Relaxed surfaces of Si2GaSe (P-3m1)

Miller indices refer to the conventional cell with roughly a = 3.8 Å, c = 28.4 Å. A slab's termination, or an adsorbate's site, needn't be the most stable one. Unless it was free, the lattice is the bulk crystal's, which may come from another functional.

A (0001) slab (4 Ga, 4 Se and 8 Si atoms), relaxed in r2SCAN+rVV10 with the first 8 atoms held:
16
Lattice="3.8135 0 0 -1.9067 3.3026 0 0 0 39.1384" pbc="T T F"
Ga 0 2.202 13.659
Se 0 0 14.781
Se 0 2.202 18.055
Ga 0 0 19.179
Si 0 0 21.569
Si 1.907 1.101 22.36
Si 1.907 1.101 24.714
Si 0 2.202 25.509
Se 0 0 6.977
Ga 1.907 1.101 8.098
Si 1.907 1.101 10.489
Si 0 2.202 11.269
Si 0 2.202 27.862
Si 0 0 28.648
Ga 0 0 31.038
Se 1.907 1.101 32.161

A (10-10) slab (16 Ga, 16 Se and 32 Si atoms), relaxed in r2SCAN+rVV10:
64
Lattice="3.8135 0 0 0 28.4725 0 0 0 27.1502" pbc="T T F"
Se 0 4.668 7.237
Si 0 9.525 7.414
Ga 0 18.031 7.785
Si 1.907 16.73 7.903
Si 1.907 1.086 8.008
Ga 1.907 3.508 8.002
Si 1.907 14.382 7.998
Se 1.907 8.041 8.125
Se 0 20.359 8.54
Si 0 0.265 9.017
Si 0 13.524 9.025
Si 0 11.163 9.288
Ga 0 26.405 9.388
Se 1.907 24.986 9.964
Ga 1.907 19.799 10.076
Si 1.907 17.426 10.176
Se 1.907 4.106 10.545
Si 1.907 10.688 10.544
Ga 1.907 8.332 10.58
Si 0 14.357 11.302
Si 0 16.688 11.266
Si 0 0.561 11.4
Ga 0 2.975 11.504
Se 0 7.174 11.691
Se 1.907 21.258 12.043
Ga 1.907 25.776 12.409
Si 1.907 28.162 12.439
Si 1.907 13.73 12.516
Si 1.907 11.432 12.707
Si 0 17.77 13.332
Ga 0 20.173 13.256
Se 0 24.542 13.31
Se 0 3.93 13.84
Si 0 10.702 13.818
Ga 0 8.3 13.894
Si 1.907 17.041 14.443
Si 1.907 14.743 14.634
Si 1.907 0.31 14.711
Ga 1.907 2.697 14.741
Se 1.907 7.215 15.108
Se 0 21.298 15.459
Ga 0 25.498 15.646
Si 0 14.116 15.848
Si 0 27.911 15.75
Si 0 11.784 15.884
Si 1.907 17.784 16.607
Ga 1.907 20.141 16.57
Se 1.907 24.367 16.605
Si 1.907 11.047 16.975
Ga 1.907 8.674 17.074
Se 1.907 3.486 17.186
Ga 0 2.068 17.762
Si 0 17.31 17.862
Si 0 14.948 18.125
Si 0 28.207 18.133
Se 0 8.113 18.61
Se 1.907 20.432 19.025
Ga 1.907 24.964 19.149
Si 1.907 27.387 19.142
Si 1.907 11.743 19.247
Si 1.907 14.091 19.152
Ga 0 10.441 19.365
Si 0 18.948 19.736
Se 0 23.804 19.913

A (01-16) slab (32 Ga, 32 Se and 64 Si atoms), relaxed in r2SCAN+rVV10 with the first 48 atoms held:
128
Lattice="7.6269 0 0 0 34.6891 0 0 0 24.9815" pbc="T T F"
Se 1.907 20.621 10.846
Se 5.72 20.621 10.846
Se 0 34.122 10.839
Se 3.813 34.122 10.839
Ga 1.907 4.929 11.038
Ga 5.72 4.929 11.038
Si 1.907 8.797 11.028
Si 5.72 8.797 11.028
Si 1.907 12.64 11.036
Si 5.72 12.64 11.036
Si 1.907 16.479 11.046
Si 5.72 16.479 11.046
Ga 0 26.116 11.046
Ga 3.813 26.116 11.046
Si 0 29.98 11.039
Si 3.813 29.98 11.039
Si 0 8.777 12.383
Si 3.813 8.777 12.383
Si 0 12.616 12.393
Si 3.813 12.616 12.393
Si 0 16.459 12.402
Si 3.813 16.459 12.402
Ga 0 20.328 12.391
Ga 3.813 20.328 12.391
Si 1.907 29.965 12.39
Si 5.72 29.965 12.39
Ga 1.907 33.83 12.383
Ga 5.72 33.83 12.383
Se 0 4.635 12.583
Se 3.813 4.635 12.583
Se 1.907 25.824 12.59
Se 5.72 25.824 12.59
Se 1.907 1.319 13.55
Se 5.72 1.319 13.55
Se 0 22.508 13.557
Se 3.813 22.508 13.557
Ga 0 6.815 13.748
Ga 3.813 6.815 13.748
Si 0 10.684 13.738
Si 3.813 10.684 13.738
Si 0 14.527 13.746
Si 3.813 14.527 13.746
Si 1.907 31.867 13.749
Si 5.72 31.867 13.749
Si 0 18.366 13.757
Si 3.813 18.366 13.757
Ga 1.907 28.003 13.756
Ga 5.72 28.003 13.756
Ga 0 15.909 7.631
Si 0 11.323 8.065
Se 0 18.268 8.137
Se 3.813 18.518 8.094
Si 0 6.786 8.222
Si 3.813 6.773 8.222
Se 1.905 31.868 8.165
Se 5.721 31.868 8.165
Si 3.813 13.948 8.257
Si 1.906 27.908 8.301
Si 5.72 27.908 8.301
Ga 3.813 4.443 8.633
Ga 0 4.452 8.631
Si 0 13.742 8.676
Ga 1.908 25.56 8.66
Ga 5.718 25.56 8.66
Si 3.813 11.678 8.933
Se 1.905 3.032 9.416
Se 5.722 3.032 9.416
Se 0 24.169 9.444
Se 3.813 24.166 9.442
Si 1.908 6.886 9.643
Si 5.719 6.886 9.643
Si 1.781 10.772 9.606
Si 5.846 10.772 9.606
Ga 0 31.942 9.581
Ga 3.813 31.939 9.58
Si 2.004 14.534 9.678
Si 5.623 14.534 9.678
Ga 2.044 18.419 9.661
Ga 5.583 18.419 9.661
Si 0 28.108 9.657
Si 3.813 28.112 9.655
Ga 0 0.896 15.039
Ga 3.813 0.889 15.031
Si 1.908 10.738 15.008
Si 5.719 10.738 15.008
Si 1.907 18.352 15.068
Si 5.72 18.352 15.068
Si 0 31.804 15.101
Si 3.813 31.779 15.097
Si 1.918 14.528 15.203
Si 5.709 14.528 15.203
Ga 1.911 22.263 15.161
Ga 5.716 22.263 15.161
Se 0 27.726 15.277
Se 3.813 27.66 15.31
Se 1.905 6.602 15.385
Se 5.722 6.602 15.385
Ga 3.813 25.217 15.918
Se 1.714 24.409 16.265
Se 5.913 24.409 16.265
Ga 1.978 8.86 16.388
Ga 5.649 8.86 16.388
Si 2.084 12.513 16.537
Si 5.543 12.513 16.537
Si 2.029 16.499 16.547
Si 5.597 16.499 16.547
Si 1.812 20.221 16.524
Si 5.815 20.221 16.524
Si 0 33.657 16.501
Si 3.813 33.657 16.485
Se 0 2.904 16.648
Se 3.813 2.896 16.639
Ga 0 29.889 16.584
Ga 3.813 30.044 16.78
Si 0 11.745 17.162
Si 0 17.376 17.263
Si 3.813 19.299 17.26
Ga 1.906 1.539 17.433
Ga 5.721 1.539 17.433
Si 1.91 33.898 17.845
Si 5.717 33.898 17.845
Se 0 9.499 17.892
Si 0 19.617 17.943
Se 3.813 9.298 17.974
Si 3.813 17.057 18.025
Si 3.813 11.85 18.116
Se 1.869 29.827 18.072
Se 5.758 29.827 18.072

A (1 0 -1 12) slab (24 Ga, 24 Se and 48 Si atoms), relaxed in r2SCAN+rVV10:
96
Lattice="3.8135 0 0 0 48.7983 0 0 0 24.1374" pbc="T T F"
Si 1.907 8.057 6.949
Si 0 0.781 6.958
Se 0 19.724 6.964
Si 1.907 27.041 6.992
Se 0 38.658 7.043
Si 0 44.128 6.968
Se 1.907 13.391 7.319
Ga 1.907 21.173 7.48
Se 1.907 32.325 7.472
Si 1.907 1.866 7.71
Si 0 6.97 7.694
Ga 1.907 40.026 7.714
Si 0 25.989 7.77
Si 1.907 45.215 7.761
Ga 0 12.579 8.403
Ga 0 31.586 8.609
Se 1.907 17.067 8.862
Se 1.907 35.92 8.918
Si 0 5.072 9.015
Ga 1.907 9.194 9.043
Si 0 48.443 9.044
Si 1.907 3.742 9.082
Si 0 24.108 9.127
Ga 1.907 28.151 9.115
Si 0 43.098 9.107
Si 1.907 47.074 9.145
Ga 0 18.584 9.204
Si 1.907 22.783 9.238
Ga 0 37.445 9.3
Si 1.907 41.74 9.312
Se 0 10.649 9.774
Se 0 29.582 9.895
Se 0 14.297 10.782
Ga 0 6.508 10.945
Se 0 33.248 10.926
Si 0 1.005 10.99
Si 1.907 2.382 11.025
Ga 1.907 15.85 11.013
Si 0 20.012 11.132
Si 1.907 21.378 11.129
Ga 0 25.473 11.094
Ga 1.907 34.829 11.135
Si 1.907 40.26 11.141
Si 0 44.37 11.103
Si 1.907 45.736 11.08
Si 0 38.903 11.193
Se 1.907 7.998 11.276
Se 1.907 26.947 11.375
Se 1.907 11.643 12.763
Se 1.907 30.593 12.861
Si 0 48.486 12.945
Ga 1.907 3.761 13.002
Ga 0 13.117 13.043
Si 1.907 17.212 13.008
Si 0 18.579 13.006
Si 0 43.019 13.034
Si 1.907 47.129 12.996
Ga 1.907 22.74 13.124
Si 1.907 36.208 13.112
Si 0 37.585 13.147
Si 1.907 41.652 13.058
Se 0 5.342 13.211
Ga 0 32.082 13.192
Se 0 24.293 13.355
Se 0 9.008 14.243
Se 0 27.942 14.363
Ga 0 1.145 14.837
Si 1.907 45.648 14.825
Si 1.907 15.807 14.9
Ga 0 20.006 14.933
Ga 1.907 10.439 15.023
Si 0 14.482 15.01
Si 1.907 40.315 14.992
Si 0 44.29 15.03
Ga 1.907 29.397 15.094
Si 0 33.519 15.123
Si 1.907 34.848 15.055
Si 0 38.945 15.093
Se 1.907 2.67 15.22
Se 1.907 21.523 15.276
Ga 0 7.005 15.528
Ga 0 26.011 15.735
Si 0 12.601 16.367
Si 0 31.621 16.443
Si 1.907 36.724 16.427
Si 1.907 42.173 16.377
Ga 1.907 47.362 16.424
Se 1.907 6.266 16.666
Ga 1.907 17.417 16.657
Se 1.907 25.199 16.818
Si 1.907 11.549 17.146
Se 0 48.731 17.094
Se 0 18.866 17.173
Si 1.907 30.533 17.188
Si 0 37.81 17.18
Si 0 43.26 17.169

A (1 0 -1 12) slab (24 Ga, 24 Se and 48 Si atoms), relaxed in r2SCAN+rVV10:
96
Lattice="3.8135 0 0 0 48.7983 0 0 0 24.1374" pbc="T T F"
Si 1.907 8.047 6.847
Si 0 0.78 6.924
Se 0 19.755 6.972
Si 1.907 27.068 7.035
Si 0 44.107 6.983
Se 0 38.638 7.065
Se 1.907 13.394 7.239
Ga 1.907 21.2 7.495
Se 1.907 32.319 7.514
Si 0 6.982 7.629
Si 1.907 1.87 7.671
Ga 1.907 40.012 7.722
Si 1.907 45.21 7.748
Si 0 26.014 7.816
Ga 0 12.513 8.264
Ga 0 31.586 8.655
Se 1.907 17.075 8.849
Si 1.907 3.754 9.033
Si 0 5.087 8.964
Ga 1.907 9.147 8.961
Se 1.907 35.915 8.953
Si 0 48.448 9.012
Si 0 43.075 9.119
Si 1.907 47.078 9.122
Ga 0 18.591 9.201
Si 0 24.128 9.166
Ga 1.907 28.151 9.173
Si 1.907 22.8 9.259
Ga 0 37.434 9.333
Si 1.907 41.719 9.332
Se 0 10.634 9.681
Se 0 29.584 9.945
Se 0 14.314 10.739
Ga 0 6.506 10.9
Si 0 1.016 10.954
Si 1.907 2.396 10.98
Ga 1.907 15.856 11.002
Se 0 33.244 10.959
Si 0 20.011 11.132
Si 1.907 21.378 11.138
Si 0 44.366 11.1
Si 1.907 45.736 11.06
Se 1.907 7.999 11.217
Ga 0 25.464 11.157
Ga 1.907 34.821 11.175
Si 0 38.891 11.227
Si 1.907 40.25 11.172
Se 1.907 26.945 11.43
Se 1.907 11.645 12.707
Se 1.907 30.591 12.92
Si 0 48.498 12.911
Ga 1.907 3.77 12.962
Ga 0 13.126 12.98
Si 1.907 17.212 13
Si 0 18.579 13.005
Si 0 43.022 13.037
Si 1.907 47.139 12.966
Ga 1.907 22.734 13.135
Si 1.907 41.653 13.077
Se 0 5.346 13.179
Ga 0 32.084 13.237
Si 1.907 36.194 13.158
Si 0 37.575 13.184
Se 0 24.276 13.399
Se 0 9.006 14.193
Se 0 27.957 14.456
Ga 0 1.156 14.804
Si 1.907 45.669 14.805
Si 1.907 15.79 14.879
Ga 0 20 14.936
Ga 1.907 10.439 14.965
Si 0 14.462 14.971
Si 1.907 40.311 15.015
Si 0 44.313 15.019
Si 1.907 34.836 15.105
Si 0 38.941 15.126
Se 1.907 2.675 15.184
Ga 1.907 29.443 15.176
Si 0 33.503 15.174
Se 1.907 21.515 15.288
Ga 0 7.004 15.483
Ga 0 26.077 15.873
Si 0 12.576 16.321
Si 1.907 42.179 16.389
Ga 1.907 47.376 16.415
Si 0 31.608 16.508
Si 1.907 36.72 16.467
Se 1.907 6.271 16.624
Ga 1.907 17.39 16.643
Se 1.907 25.197 16.899
Si 1.907 11.523 17.103
Se 0 48.75 17.072
Se 0 18.835 17.165
Si 0 37.81 17.214
Si 0 43.282 17.154
Si 1.907 30.543 17.29
